Relaxed structures: AlP/In0.25Al0.375Ga0.375P on AlAs0.4375P0.5625(001)

Each layer is strained to the substrate's lattice, and an alloy is one quasirandom cell.

Bulk In0.25Al0.375Ga0.375P, strained in its (001) plane (6 Al, 6 Ga, 4 In and 16 P atoms), relaxed in r2SCAN+rVV10:
32
Lattice="7.8517 0 0 0 7.8517 0 0 0 11.1237" pbc="T T T"
Al 3.941 3.94 0.666
Al 7.836 3.942 0.663
Al 3.942 7.833 0.68
In 7.831 7.838 0.67
P 1.961 4.021 1.948
P 5.889 3.926 2.035
P 2.056 7.751 2.087
P 5.79 0.003 2.177
Ga 1.98 5.832 3.449
In 1.975 2.01 3.452
Al 5.874 2.015 3.458
Al 5.877 5.84 3.45
P 0.004 5.793 4.782
P 3.926 5.779 4.803
P 4.022 2.068 4.893
P 7.755 2.06 4.871
Ga 3.937 3.946 6.281
Ga 7.839 3.948 6.277
In 3.938 7.828 6.28
In 7.84 7.83 6.28
P 1.975 3.929 7.629
P 5.876 3.941 7.647
P 1.964 0 7.82
P 5.889 7.846 7.844
Ga 1.981 2.011 9.062
Al 5.872 2.012 9.065
Ga 1.982 5.843 9.06
Ga 5.872 5.843 9.057
P 7.841 5.782 10.344
P 0 2.072 10.366
P 3.941 5.875 10.43
P 3.926 1.974 10.455

A superlattice of the two layers (35 Al, 7 Ga, 6 In and 48 P atoms), relaxed in r2SCAN:
96
Lattice="7.8517 0 0 0 7.8517 0 0 0 32.8021" pbc="T T T"
Al 7.835 3.947 0.636
Al 3.942 7.832 0.649
Al 7.835 7.833 0.636
Al 3.941 3.947 0.676
P 1.953 3.93 1.978
P 5.898 3.948 2.016
P 1.959 7.848 1.969
P 5.892 7.83 2.006
Al 1.959 1.962 3.318
Al 5.892 1.962 3.327
Al 1.959 5.891 3.326
Al 5.892 5.891 3.365
P 0.002 1.962 4.671
P 3.923 1.963 4.666
P 0.01 5.89 4.687
P 3.916 5.889 4.682
Al 0.003 0.003 6.019
Al 3.922 0.003 6.018
Al 0.003 3.923 6.019
Al 3.922 3.923 6.019
P 1.961 0.002 7.362
P 5.89 0.001 7.357
P 1.962 3.924 7.365
P 5.889 3.925 7.36
Al 1.959 1.961 8.703
Al 5.892 1.961 8.703
Al 1.959 5.891 8.704
Al 5.891 5.891 8.704
P 3.924 1.955 10.035
P 3.925 5.896 10.04
P 0.001 1.962 10.051
P 0 5.889 10.056
Al 0.003 0.003 11.4
Al 3.923 0.003 11.391
Al 0.003 3.922 11.4
Al 3.922 3.922 11.362
P 1.967 0.003 12.749
P 5.884 0.01 12.734
P 1.984 3.921 12.727
P 5.867 3.915 12.711
Al 5.869 5.879 14.041
Al 1.983 1.971 14.091
Al 5.867 1.972 14.083
Al 1.985 5.879 14.078
P 7.833 5.803 15.338
P 7.848 2.046 15.381
P 3.949 5.9 15.436
P 3.928 1.947 15.479
Al 3.946 3.943 16.785
Al 7.831 3.945 16.776
Al 3.948 7.828 16.843
In 7.826 7.831 16.834
P 1.96 4.019 18.067
P 5.89 3.927 18.163
P 2.057 7.746 18.238
P 5.79 0 18.337
In 1.975 2.014 19.587
Al 5.875 2.021 19.599
Ga 1.98 5.821 19.587
Al 5.878 5.832 19.593
P 0.004 5.788 20.923
P 3.927 5.775 20.945
P 4.022 2.071 21.032
P 7.756 2.061 21.01
Ga 3.938 3.945 22.424
Ga 7.839 3.945 22.418
In 3.939 7.828 22.421
In 7.84 7.83 22.421
P 1.975 3.929 23.767
P 5.877 3.939 23.787
P 1.964 0 23.966
P 5.889 7.845 23.991
Ga 1.98 2.017 25.204
Al 5.874 2.016 25.209
Ga 1.98 5.838 25.204
Ga 5.874 5.836 25.202
P 0 2.088 26.512
P 7.842 5.77 26.492
P 3.927 1.988 26.596
P 3.94 5.864 26.573
Al 3.942 7.836 27.917
In 7.831 7.841 27.914
Al 3.94 3.941 27.956
Al 7.837 3.944 27.957
P 5.887 3.926 29.339
P 1.964 4.023 29.256
P 2.06 7.757 29.313
P 5.786 0.005 29.4
In 1.981 1.978 30.723
Al 5.869 1.977 30.722
Ga 1.983 5.876 30.716
Al 5.872 5.879 30.713
P 7.752 1.963 32.145
P 3.93 5.873 32.092
P 7.851 5.891 32.052
P 4.027 1.978 32.185
